Relaxed structures: P63/m Nb3Te4(10-10) on Pm-3m TmTl(110)

3 cells of Nb3Te4(10-10) on 6 of TmTl(110), with [0001] along [2-21]; the film is strained by +1.6% and −2.5% in the plane and +0.1% along its normal. The learned potential PET-MAD placed the film on the substrate, for up to three pairs of terminations. DFT then relaxed up to 6 Å on each side of the interface, with the rest of the substrate held and the rest of the film rigid, and the same atoms of each slab alone.

The interface (36 Nb, 48 Te, 30 Tl and 30 Tm atoms), relaxed in r2SCAN+rVV10:
144
Lattice="3.7073 10.4859 0 -11.122 0 0 0 0 43.2" pbc="T T F"
Tl -9.276 2.63 6.557
Tl -5.569 2.63 6.557
Tl -1.862 2.63 6.557
Tl -5.569 7.873 6.557
Tl -1.862 7.873 6.557
Tl 1.846 7.873 6.557
Tm -7.423 0.01 6.656
Tm -3.715 0.01 6.656
Tm -0.008 0.01 6.656
Tm -7.423 5.253 6.656
Tm -3.715 5.253 6.656
Tm -0.008 5.253 6.656
Tl -9.27 0.009 9.363
Tl -5.563 0.009 9.363
Tl -1.856 0.009 9.363
Tm -7.418 2.627 9.382
Tm -3.711 2.627 9.382
Tm -0.004 2.627 9.382
Tl -5.563 5.252 9.363
Tl -1.856 5.252 9.363
Tl 1.852 5.252 9.363
Tm -7.418 7.87 9.382
Tm -3.711 7.87 9.382
Tm -0.004 7.87 9.382
Tm -7.415 0 12.061
Tm -3.707 0 12.061
Tm 0 0 12.061
Tl -9.268 2.622 12.061
Tl -5.561 2.622 12.061
Tl -1.854 2.622 12.061
Tm -7.415 5.243 12.061
Tm -3.707 5.243 12.061
Tm 0 5.243 12.061
Tl -5.561 7.865 12.061
Tl -1.854 7.865 12.061
Tl 1.854 7.865 12.061
Tm 0.062 2.569 14.576
Tl -9.243 5.27 14.597
Tm -7.319 7.761 14.583
Tm -0.218 7.972 14.636
Tl -1.974 5.228 14.668
Tl -5.454 10.448 14.673
Tl 1.835 10.413 14.725
Tm -3.755 2.488 14.804
Tm -7.454 2.641 14.78
Tm -3.786 7.842 14.837
Tl -5.51 5.148 14.867
Tl -5.727 0.05 15.05
Tl 1.737 7.818 16.868
Tl -1.578 2.362 17.087
Tm 0.01 5.284 17.097
Tm -7.13 9.971 17.219
Tl -9.322 2.601 17.359
Tl -2.072 8.248 17.432
Tl -5.703 2.35 17.596
Tm -3.617 4.801 17.655
Tm -7.462 5.258 17.652
Tl -5.317 7.486 17.7
Tm -3.421 0.021 17.804
Tm -7.863 0.216 18.784
Nb 0.008 1.307 19.526
Nb 2.528 8.017 19.554
Nb 1.411 4.413 19.733
Te -1.236 5.367 19.852
Te -2.647 1.997 20.145
Te -0.047 8.887 20.19
Te -6.406 9.347 20.606
Te -7.553 5.75 20.831
Te -8.813 2.175 21.054
Nb 0.874 6.615 21.415
Nb 2.111 10.215 21.403
Nb -0.405 3.129 21.477
Te -3.972 0.477 23.114
Te -2.734 3.984 23.114
Te -1.494 7.435 23.109
Te 2.163 8.171 23.544
Te -0.337 1.155 23.602
Te -6.335 3.29 23.631
Te 0.922 4.669 23.595
Te -5.099 6.802 23.612
Te -3.858 10.26 23.627
Nb -8.834 2.184 24.145
Nb -7.58 5.708 24.15
Nb -6.354 9.208 24.164
Nb -3.891 2.407 25.097
Nb -2.655 5.902 25.097
Nb -1.42 9.398 25.097
Nb -1.101 3.418 25.294
Nb 0.135 6.913 25.294
Nb 1.371 10.409 25.294
Nb -8.502 0.132 26.249
Nb -7.266 3.627 26.249
Nb -6.03 7.122 26.249
Te -9.779 2.565 26.733
Te -8.543 6.06 26.733
Te -7.307 9.555 26.733
Te -5.877 1.157 26.774
Te -4.641 4.652 26.774
Te -3.405 8.148 26.774
Te -2.264 1.88 27.301
Te -1.028 5.375 27.301
Te 0.208 8.871 27.301
Nb -4.651 2.701 28.92
Nb -3.415 6.196 28.92
Nb -2.18 9.691 28.92
Te -8.496 0.104 29.274
Te -7.26 3.599 29.274
Te -6.024 7.095 29.274
Te -3.911 0.474 30.439
Te -2.675 3.969 30.439
Te -1.439 7.465 30.439
Nb -6.515 1.377 30.792
Nb -5.279 4.872 30.792
Nb -4.044 8.367 30.792
Te -8.813 2.197 32.523
Te -7.577 5.693 32.523
Te -6.341 9.188 32.523
Te -1.273 1.5 32.793
Te -0.037 4.995 32.793
Te 1.199 8.49 32.793
Te -5.215 2.891 32.93
Te -3.979 6.387 32.93
Te -2.744 9.882 32.93
Nb -3.815 0.431 33.392
Nb -2.579 3.927 33.392
Nb -1.343 7.422 33.392
Nb -10.039 0.665 34.51
Nb -8.803 4.16 34.51
Nb -7.567 7.656 34.51
Nb -7.124 1.6 34.644
Nb -5.888 5.095 34.644
Nb -4.653 8.59 34.644
Nb -2.118 1.801 35.352
Nb -0.882 5.296 35.352
Nb 0.353 8.792 35.352
Te -4.578 0.703 36.101
Te -3.342 4.198 36.101
Te -2.106 7.694 36.101
Te 0.354 2.889 36.284
Te 1.59 6.385 36.284
Te 2.825 9.88 36.284
Te -8.341 0.065 36.598
Te -7.105 3.56 36.598
Te -5.869 7.055 36.598

The strained slab of P63/m Nb3Te4(10-10) alone (36 Nb and 48 Te atoms), relaxed in r2SCAN+rVV10:
84
Lattice="3.7073 10.4859 0 -11.122 0 0 0 0 30.24" pbc="T T F"
Nb 0.145 0.978 6.679
Te -2.377 1.869 6.707
Nb 1.381 4.473 6.679
Te -1.142 5.364 6.707
Nb 2.617 7.969 6.679
Te 0.094 8.859 6.707
Te -8.877 2.202 7.988
Te -7.641 5.697 7.988
Te -6.405 9.192 7.988
Nb -0.416 3.142 8.31
Nb 0.82 6.637 8.31
Nb 2.056 10.133 8.31
Te -3.983 0.456 10.016
Te -2.747 3.952 10.016
Te -1.512 7.447 10.016
Te -0.364 1.163 10.53
Te 0.872 4.658 10.53
Te 2.108 8.153 10.53
Te -6.343 3.271 10.568
Te -5.107 6.766 10.568
Te -3.871 10.261 10.568
Nb -8.845 2.192 11.066
Nb -7.609 5.687 11.066
Nb -6.373 9.183 11.066
Nb -3.91 2.393 12.019
Nb -2.674 5.888 12.019
Nb -1.438 9.383 12.019
Nb -1.119 3.404 12.216
Nb 0.116 6.899 12.216
Nb 1.352 10.394 12.216
Nb -8.521 0.117 13.171
Nb -7.285 3.613 13.171
Nb -6.049 7.108 13.171
Te -5.896 1.143 13.696
Te -9.797 2.55 13.655
Te -4.66 4.638 13.696
Te -8.562 6.045 13.655
Te -3.424 8.133 13.696
Te -7.326 9.541 13.655
Te -2.283 1.866 14.224
Te -1.047 5.361 14.224
Te 0.189 8.856 14.224
Nb -4.67 2.686 15.842
Nb -3.434 6.182 15.842
Nb -2.199 9.677 15.842
Te -8.515 0.089 16.197
Te -7.279 3.585 16.197
Te -6.043 7.08 16.197
Te -3.93 0.46 17.361
Te -2.694 3.955 17.361
Te -1.458 7.45 17.361
Nb -6.534 1.362 17.714
Nb -5.298 4.857 17.714
Nb -4.062 8.353 17.714
Te -8.832 2.183 19.445
Te -7.596 5.678 19.445
Te -6.36 9.173 19.445
Te -1.292 1.485 19.715
Te -0.056 4.98 19.715
Te 1.18 8.476 19.715
Te -5.234 2.877 19.852
Te -3.998 6.372 19.852
Te -2.762 9.867 19.852
Nb -3.833 0.417 20.314
Nb -2.598 3.912 20.314
Nb -1.362 7.408 20.314
Nb -10.057 0.65 21.432
Nb -8.822 4.146 21.432
Nb -7.586 7.641 21.432
Nb -7.143 1.585 21.566
Nb -5.907 5.081 21.566
Nb -4.671 8.576 21.566
Nb -2.137 1.787 22.274
Nb -0.901 5.282 22.274
Nb 0.335 8.777 22.274
Te -4.597 0.688 23.023
Te -3.361 4.184 23.023
Te -2.125 7.679 23.023
Te 0.335 2.875 23.206
Te 1.571 6.37 23.206
Te 2.807 9.865 23.206
Te -8.359 0.05 23.52
Te -7.124 3.545 23.52
Te -5.888 7.041 23.52

The interface (36 Nb, 48 Te, 30 Tl and 30 Tm atoms), relaxed in r2SCAN+rVV10:
144
Lattice="3.7073 10.4859 0 -11.122 0 0 0 0 43.2" pbc="T T F"
Tl -9.276 2.63 6.522
Tl -5.569 2.63 6.522
Tl -1.862 2.63 6.522
Tl -5.569 7.873 6.522
Tl -1.862 7.873 6.522
Tl 1.846 7.873 6.522
Tm -7.423 0.01 6.621
Tm -3.715 0.01 6.621
Tm -0.008 0.01 6.621
Tm -7.423 5.253 6.621
Tm -3.715 5.253 6.621
Tm -0.008 5.253 6.621
Tl -9.27 0.009 9.328
Tl -5.563 0.009 9.328
Tl -1.856 0.009 9.328
Tm -7.418 2.627 9.348
Tm -3.711 2.627 9.348
Tm -0.004 2.627 9.348
Tl -5.563 5.252 9.328
Tl -1.856 5.252 9.328
Tl 1.852 5.252 9.328
Tm -7.418 7.87 9.348
Tm -3.711 7.87 9.348
Tm -0.004 7.87 9.348
Tm -7.415 0 12.026
Tm -3.707 0 12.026
Tm 0 0 12.026
Tl -9.268 2.622 12.026
Tl -5.561 2.622 12.026
Tl -1.854 2.622 12.026
Tm -7.415 5.243 12.026
Tm -3.707 5.243 12.026
Tm 0 5.243 12.026
Tl -5.561 7.865 12.026
Tl -1.854 7.865 12.026
Tl 1.854 7.865 12.026
Tm -3.688 2.603 14.555
Tm -7.445 2.658 14.558
Tm -7.433 7.858 14.582
Tm -3.567 7.857 14.617
Tm -0.12 7.896 14.634
Tm -0.014 2.55 14.681
Tl -5.508 5.257 14.661
Tl -5.627 0.029 14.85
Tl -1.73 5.228 14.752
Tl 1.767 5.241 14.815
Tl 1.805 10.455 14.765
Tl -5.519 10.439 14.854
Tl -9.193 2.505 17.027
Tl -5.336 7.882 17.033
Tl -5.613 2.649 17.058
Tl 1.638 7.702 17.085
Tl -1.832 2.431 17.254
Tm -3.548 5.075 17.381
Tm -7.219 5.501 17.455
Tm -3.805 0.041 17.635
Tl -1.74 7.695 17.585
Tm 3.525 10.012 17.708
Tm -3.622 10.338 17.839
Tm 0.049 5.069 17.912
Te -9.597 0.747 19.802
Te -8.486 4.244 19.824
Te -7.193 7.629 19.805
Te -5.946 1.357 20.096
Te -4.779 4.893 20.085
Te -2.234 0.018 20.216
Te -3.636 8.388 20.25
Te -0.938 3.527 20.344
Te 0.348 7.038 20.346
Nb -3.422 2.463 20.839
Nb -2.187 6.009 20.851
Nb -1.044 9.358 20.875
Nb -9.564 2.667 21.811
Nb -7.125 9.594 21.758
Nb -6.771 3.622 21.938
Nb -8.368 6.156 21.863
Nb -7.981 0.123 21.954
Nb -5.553 7.105 21.961
Nb -3.114 0.345 22.901
Nb -1.875 3.875 22.939
Nb -0.646 7.315 22.95
Te -0.458 1.37 23.426
Te -4.383 2.767 23.391
Te -3.164 6.267 23.432
Te 0.777 4.867 23.474
Te 2.014 8.396 23.457
Te -1.903 9.751 23.455
Te -7.928 2.07 23.947
Te -5.489 9.071 23.933
Te -6.691 5.544 23.969
Nb 0.804 2.91 25.585
Nb 2.04 6.405 25.585
Nb 3.276 9.9 25.585
Te -3.041 0.313 25.939
Te -1.805 3.808 25.939
Te -0.569 7.303 25.939
Te -9.578 0.683 27.104
Te -8.342 4.178 27.104
Te -7.106 7.674 27.104
Nb -1.06 1.585 27.456
Nb 0.176 5.081 27.456
Nb 1.412 8.576 27.456
Te -3.448 2.403 29.076
Te -2.213 5.898 29.076
Te -0.977 9.394 29.076
Te -7.056 1.721 29.65
Te 0.161 3.127 29.604
Te -5.82 5.217 29.65
Te 1.396 6.622 29.604
Te -4.585 8.712 29.65
Te 2.632 10.117 29.604
Nb -9.571 0.655 30.135
Nb -8.335 4.151 30.135
Nb -7.099 7.646 30.135
Nb -4.614 0.868 31.085
Nb -3.379 4.364 31.085
Nb -2.143 7.859 31.085
Nb -1.824 1.879 31.282
Nb -0.588 5.375 31.282
Nb 0.648 8.87 31.282
Nb -7.998 2.075 32.24
Nb -6.762 5.57 32.24
Nb -5.527 9.065 32.24
Te -10.505 0.997 32.738
Te -9.269 4.492 32.738
Te -8.033 7.988 32.738
Te -5.366 3.108 32.761
Te -4.13 6.603 32.761
Te -2.895 10.099 32.761
Te -2.986 0.318 33.283
Te -1.75 3.813 33.283
Te -0.514 7.308 33.283
Nb -5.38 1.153 34.937
Nb -4.144 4.648 34.937
Nb -2.908 8.144 34.937
Te -8.055 2.098 35.33
Te -6.82 5.594 35.33
Te -5.584 9.089 35.33
Te -3.368 2.409 36.531
Te -2.132 5.904 36.531
Te -0.896 9.4 36.531
Nb -5.886 3.299 36.578
Nb -4.65 6.795 36.578
Nb -3.415 10.29 36.578

The strained slab of P63/m Nb3Te4(10-10) alone (36 Nb and 48 Te atoms), relaxed in r2SCAN+rVV10:
84
Lattice="3.7073 10.4859 0 -11.122 0 0 0 0 30.24" pbc="T T F"
Te -9.708 0.723 6.676
Te -8.471 4.218 6.676
Te -7.236 7.713 6.676
Te -6.077 1.406 7.061
Te -4.841 4.901 7.06
Te -3.605 8.396 7.062
Te -2.358 0.094 7.236
Te -1.122 3.589 7.236
Te 0.114 7.084 7.237
Nb -3.588 2.495 7.948
Nb -2.352 5.991 7.949
Nb -1.116 9.486 7.949
Nb -9.708 2.687 8.65
Nb -7.237 9.677 8.649
Nb -8.472 6.18 8.65
Nb -8.027 0.135 8.803
Nb -6.791 3.63 8.802
Nb -5.557 7.12 8.803
Nb -3.173 0.375 9.936
Nb -1.937 3.87 9.936
Nb -0.702 7.366 9.936
Te -0.51 1.406 10.369
Te 0.725 4.901 10.369
Te 1.961 8.396 10.369
Te -4.461 2.797 10.522
Te -3.226 6.292 10.522
Te -1.99 9.789 10.522
Te -8.034 2.101 10.79
Te -6.799 5.595 10.791
Te -5.563 9.091 10.789
Nb 0.815 2.908 12.527
Nb 2.051 6.404 12.527
Nb 3.287 9.899 12.527
Te -3.03 0.311 12.882
Te -1.794 3.807 12.882
Te -0.558 7.302 12.882
Te -9.567 0.681 14.046
Te -8.331 4.177 14.046
Te -7.095 7.672 14.046
Nb -1.049 1.584 14.399
Nb 0.187 5.079 14.399
Nb 1.423 8.575 14.399
Te -3.437 2.401 16.019
Te -2.202 5.897 16.019
Te -0.966 9.392 16.019
Te 0.171 3.125 16.546
Te 1.407 6.621 16.546
Te 2.643 10.116 16.546
Te -7.045 1.72 16.592
Te -5.81 5.215 16.592
Te -4.574 8.71 16.592
Nb -9.56 0.654 17.078
Nb -8.324 4.149 17.078
Nb -7.088 7.644 17.078
Nb -4.604 0.867 18.027
Nb -3.368 4.362 18.027
Nb -2.132 7.857 18.027
Nb -1.813 1.878 18.224
Nb -0.577 5.373 18.224
Nb 0.658 8.868 18.224
Nb -7.987 2.073 19.182
Nb -6.751 5.568 19.182
Nb -5.516 9.063 19.182
Te -10.494 0.996 19.68
Te -5.355 3.106 19.704
Te -9.258 4.491 19.68
Te -4.119 6.602 19.704
Te -8.022 7.986 19.68
Te -2.884 10.097 19.704
Te -2.975 0.316 20.225
Te -1.739 3.811 20.225
Te -0.503 7.307 20.225
Nb -5.369 1.151 21.879
Nb -4.133 4.647 21.879
Nb -2.897 8.142 21.879
Te -8.044 2.097 22.272
Te -6.809 5.592 22.272
Te -5.573 9.087 22.272
Te -3.357 2.408 23.474
Nb -5.875 3.298 23.521
Te -2.121 5.903 23.474
Nb -4.639 6.793 23.521
Te -0.886 9.398 23.474
Nb -3.404 10.288 23.521
